Relaxed structures from a DFT study of SiN(CH3)2 adsorbed on Mo(111)

They can include metastable forms and reference structures, such as a clean host or a free molecule. Learned potentials proposed many of the starting structures, and made any amorphous part.

A slab (C2H6Mo84NSi), relaxed in rev-vdW-DF2 with the first 42 atoms held:
94
Lattice="11.7814 0 0 -5.8907 10.203 0 0 0 27.5" pbc="T T F"
Mo 9.257 0.486 6
Mo 1.683 1.943 6
Mo 5.891 3.401 6
Mo -1.683 4.859 6
Mo 2.525 6.316 6
Mo 6.732 7.774 6
Mo -0.841 9.231 6
Mo 6.732 0.972 6.909
Mo -0.841 2.429 6.909
Mo 3.366 3.887 6.909
Mo 7.574 5.344 6.909
Mo 0 6.802 6.909
Mo 4.208 8.26 6.909
Mo -3.366 9.717 6.909
Mo 0 0 7.818
Mo 4.208 1.458 7.818
Mo 8.415 2.915 7.818
Mo 0.842 4.373 7.818
Mo 5.049 5.83 7.818
Mo -2.525 7.288 7.818
Mo 1.683 8.745 7.818
Mo 9.257 0.486 8.727
Mo 1.683 1.943 8.727
Mo 5.891 3.401 8.727
Mo -1.683 4.859 8.727
Mo 2.525 6.316 8.727
Mo 6.732 7.774 8.727
Mo -0.841 9.231 8.727
Mo 6.732 0.972 9.636
Mo -0.841 2.429 9.636
Mo 3.366 3.887 9.636
Mo 7.574 5.344 9.636
Mo 0 6.802 9.636
Mo 4.208 8.26 9.636
Mo -3.366 9.717 9.636
Mo 0 0 10.545
Mo 4.208 1.458 10.545
Mo 8.415 2.915 10.545
Mo 0.842 4.373 10.545
Mo 5.049 5.83 10.545
Mo -2.525 7.288 10.545
Mo 1.683 8.745 10.545
Mo 2.524 6.316 11.434
Mo 9.257 0.488 11.47
Mo 1.68 1.942 11.471
Mo 5.894 3.394 11.467
Mo -1.687 4.861 11.47
Mo 6.74 7.778 11.466
Mo -0.844 9.235 11.471
Mo 6.726 0.969 12.41
Mo -0.844 2.424 12.406
Mo 3.374 3.873 12.383
Mo 7.579 5.343 12.396
Mo -0.011 6.8 12.391
Mo 4.215 8.263 12.385
Mo -3.367 9.711 12.406
Mo 5.064 5.824 13.249
Mo 4.194 1.474 13.301
Mo 8.409 2.917 13.294
Mo 0.834 4.37 13.28
Mo -2.519 7.284 13.31
Mo 1.678 8.748 13.282
Mo 5.874 10.188 13.298
Mo 2.538 6.308 14.091
Mo 9.231 0.483 14.296
Mo 1.659 1.94 14.294
Mo 5.881 3.431 14.296
Mo -1.678 4.853 14.305
Mo 6.719 7.746 14.29
Mo -0.844 9.24 14.3
Mo 6.707 0.995 15.034
Mo -0.864 2.407 15.03
Mo 3.356 3.916 15.05
Mo 7.566 5.345 15.036
Mo 4.194 8.224 15.045
Mo -3.381 9.714 15.024
Mo 0 6.802 15.063
Mo 4.174 1.458 15.748
Mo 8.404 2.919 15.747
Mo 5.871 10.196 15.747
Mo 0.869 4.386 15.768
Mo -2.548 7.29 15.766
Mo 1.698 8.71 15.765
Mo 5.07 5.825 15.854
Si 2.486 6.313 16.633
N 3.924 6.038 17.811
H 3.518 3.971 18.053
H 4.302 8.11 18.055
C 3.923 4.812 18.634
C 4.375 7.178 18.635
H 4.951 4.563 18.95
H 5.424 7.034 18.945
H 3.301 4.956 19.537
H 3.747 7.269 19.54

A slab (C2H6Mo84NSi), relaxed in rev-vdW-DF2 with the first 42 atoms held:
94
Lattice="11.7814 0 0 -5.8907 10.203 0 0 0 27.5" pbc="T T F"
Mo 9.257 0.486 6
Mo 1.683 1.943 6
Mo 5.891 3.401 6
Mo -1.683 4.859 6
Mo 2.525 6.316 6
Mo 6.732 7.774 6
Mo -0.841 9.231 6
Mo 6.732 0.972 6.909
Mo -0.841 2.429 6.909
Mo 3.366 3.887 6.909
Mo 7.574 5.344 6.909
Mo 0 6.802 6.909
Mo 4.208 8.26 6.909
Mo -3.366 9.717 6.909
Mo 0 0 7.818
Mo 4.208 1.458 7.818
Mo 8.415 2.915 7.818
Mo 0.842 4.373 7.818
Mo 5.049 5.83 7.818
Mo -2.525 7.288 7.818
Mo 1.683 8.745 7.818
Mo 9.257 0.486 8.727
Mo 1.683 1.943 8.727
Mo 5.891 3.401 8.727
Mo -1.683 4.859 8.727
Mo 2.525 6.316 8.727
Mo 6.732 7.774 8.727
Mo -0.841 9.231 8.727
Mo 6.732 0.972 9.636
Mo -0.841 2.429 9.636
Mo 3.366 3.887 9.636
Mo 7.574 5.344 9.636
Mo 0 6.802 9.636
Mo 4.208 8.26 9.636
Mo -3.366 9.717 9.636
Mo 0 0 10.545
Mo 4.208 1.458 10.545
Mo 8.415 2.915 10.545
Mo 0.842 4.373 10.545
Mo 5.049 5.83 10.545
Mo -2.525 7.288 10.545
Mo 1.683 8.745 10.545
Mo 9.267 0.48 11.452
Mo 1.676 1.946 11.469
Mo 5.883 3.41 11.454
Mo -1.673 4.87 11.466
Mo 2.526 6.31 11.469
Mo 6.732 7.774 11.478
Mo -0.847 9.226 11.463
Mo 6.732 0.968 12.312
Mo -0.844 2.432 12.4
Mo 3.36 3.879 12.405
Mo 7.578 5.338 12.401
Mo 0.007 6.798 12.409
Mo 4.205 8.252 12.406
Mo -3.367 9.717 12.408
Mo 8.414 2.915 13.221
Mo 0 0.001 13.301
Mo 4.202 1.457 13.274
Mo 0.835 4.37 13.311
Mo 5.046 5.833 13.301
Mo -2.536 7.28 13.302
Mo 1.68 8.742 13.268
Mo 9.267 0.498 14.224
Mo 5.89 3.414 14.225
Mo -0.858 9.215 14.223
Mo 1.692 1.94 14.296
Mo -1.712 4.825 14.289
Mo 2.515 6.322 14.299
Mo 6.723 7.772 14.316
Mo 6.738 0.979 14.902
Mo -0.906 2.434 15.043
Mo 3.386 3.856 15.039
Mo 7.587 5.271 15.045
Mo 0.006 6.822 15.037
Mo 4.156 8.281 15.041
Mo -3.338 9.739 15.043
Mo 0.835 4.364 15.744
Mo 5.042 5.834 15.735
Mo -2.533 7.282 15.736
Mo -5.889 10.202 15.735
Mo 4.324 1.448 15.819
Mo 1.658 8.858 15.819
Mo 8.35 2.845 15.892
Si 6.556 0.75 17.329
N 7.726 2.134 17.935
H 6.151 3.538 18.143
H 9.368 0.81 18.158
C 8.883 1.627 18.711
C 7.032 3.195 18.702
H 9.617 2.434 18.873
H 7.707 4.053 18.864
H 8.549 1.248 19.694
H 6.708 2.809 19.686
